Relaxed surfaces of Mg5Pt6Hg (P4/mmm)

Miller indices refer to the conventional cell with roughly a = 2.9 Å, c = 21.7 Å. A slab's termination, or an adsorbate's site, needn't be the most stable one. Unless it was free, the lattice is the bulk crystal's, which may come from another functional.

A (001) slab (2 Hg, 10 Mg and 12 Pt atoms), relaxed in RPBE:
24
Lattice="4.2722 0 0 0 4.2722 0 0 0 36.3028" pbc="T T F"
Hg 0 0 7.242
Pt 2.136 0 9.251
Pt 0 2.136 9.251
Mg 2.136 2.136 10.944
Mg 0 0 10.962
Pt 2.136 0 12.777
Pt 0 2.136 12.777
Mg 0 0 14.558
Mg 2.136 2.136 14.559
Pt 2.136 0 16.365
Pt 0 2.136 16.365
Mg 0 0 18.152
Mg 2.136 2.136 18.151
Pt 2.136 0 19.938
Pt 0 2.136 19.938
Mg 0 0 21.744
Mg 2.136 2.136 21.745
Pt 2.136 0 23.526
Pt 0 2.136 23.526
Mg 2.136 2.136 25.341
Mg 0 0 25.359
Pt 2.136 0 27.052
Pt 0 2.136 27.052
Hg 2.136 2.136 29.061

A (001) slab with H added as an adsorbate (1 H, 4 Hg, 20 Mg and 24 Pt atoms), relaxed in RPBE with the first 42 atoms held:
49
Lattice="4.2722 4.2722 0 -4.2722 4.2722 0 0 0 36.3028" pbc="T T F"
Hg 0 0 5.992
Hg 0 4.272 5.992
Pt 0 2.136 8.001
Pt -2.136 4.272 8.001
Pt 2.136 4.272 8.001
Pt 0 6.408 8.001
Mg 0 0 9.712
Mg -2.136 2.136 9.694
Mg 2.136 2.136 9.694
Mg 0 4.272 9.712
Pt 0 2.136 11.527
Pt -2.136 4.272 11.527
Pt 2.136 4.272 11.527
Pt 0 6.408 11.527
Mg 0 0 13.308
Mg -2.136 2.136 13.309
Mg 2.136 2.136 13.309
Mg 0 4.272 13.308
Pt 0 2.136 15.115
Pt -2.136 4.272 15.115
Pt 2.136 4.272 15.115
Pt 0 6.408 15.115
Mg 0 0 16.902
Mg -2.136 2.136 16.901
Mg 2.136 2.136 16.901
Mg 0 4.272 16.902
Pt 0 2.136 18.688
Pt -2.136 4.272 18.688
Pt 2.136 4.272 18.688
Pt 0 6.408 18.688
Mg 0 0 20.494
Mg -2.136 2.136 20.495
Mg 2.136 2.136 20.495
Mg 0 4.272 20.494
Pt 0 2.136 22.276
Pt -2.136 4.272 22.276
Pt 2.136 4.272 22.276
Pt 0 6.408 22.276
Mg 0 0 24.109
Mg -2.136 2.136 24.091
Mg 2.136 2.136 24.091
Mg 0 4.272 24.109
Pt -2.1 4.274 25.805
Pt -0.001 6.372 25.805
Pt 0.051 2.188 25.875
Pt 2.084 4.221 25.875
H -0.595 0.595 26.243
Hg -2.305 2.305 27.924
Hg -2.073 6.345 27.909

A (001) slab with H added as an adsorbate (1 H, 4 Hg, 20 Mg and 24 Pt atoms), relaxed in RPBE with the first 42 atoms held:
49
Lattice="4.2722 4.2722 0 -4.2722 4.2722 0 0 0 36.3028" pbc="T T F"
Hg 0 0 5.992
Hg 0 4.272 5.992
Pt 0 2.136 8.001
Pt -2.136 4.272 8.001
Pt 2.136 4.272 8.001
Pt 0 6.408 8.001
Mg 0 0 9.712
Mg -2.136 2.136 9.694
Mg 2.136 2.136 9.694
Mg 0 4.272 9.712
Pt 0 2.136 11.527
Pt -2.136 4.272 11.527
Pt 2.136 4.272 11.527
Pt 0 6.408 11.527
Mg 0 0 13.308
Mg -2.136 2.136 13.309
Mg 2.136 2.136 13.309
Mg 0 4.272 13.308
Pt 0 2.136 15.115
Pt -2.136 4.272 15.115
Pt 2.136 4.272 15.115
Pt 0 6.408 15.115
Mg 0 0 16.902
Mg -2.136 2.136 16.901
Mg 2.136 2.136 16.901
Mg 0 4.272 16.902
Pt 0 2.136 18.688
Pt -2.136 4.272 18.688
Pt 2.136 4.272 18.688
Pt 0 6.408 18.688
Mg 0 0 20.494
Mg -2.136 2.136 20.495
Mg 2.136 2.136 20.495
Mg 0 4.272 20.494
Pt 0 2.136 22.276
Pt -2.136 4.272 22.276
Pt 2.136 4.272 22.276
Pt 0 6.408 22.276
Mg 0 0 24.109
Mg -2.136 2.136 24.091
Mg 2.136 2.136 24.091
Mg 0 4.272 24.109
Pt 0 6.373 25.813
Pt 0 2.159 25.908
Pt -2.134 4.261 25.85
Pt 2.134 4.261 25.85
H 0 0.474 26.203
Hg -2.042 6.434 27.899
Hg 2.042 6.434 27.899
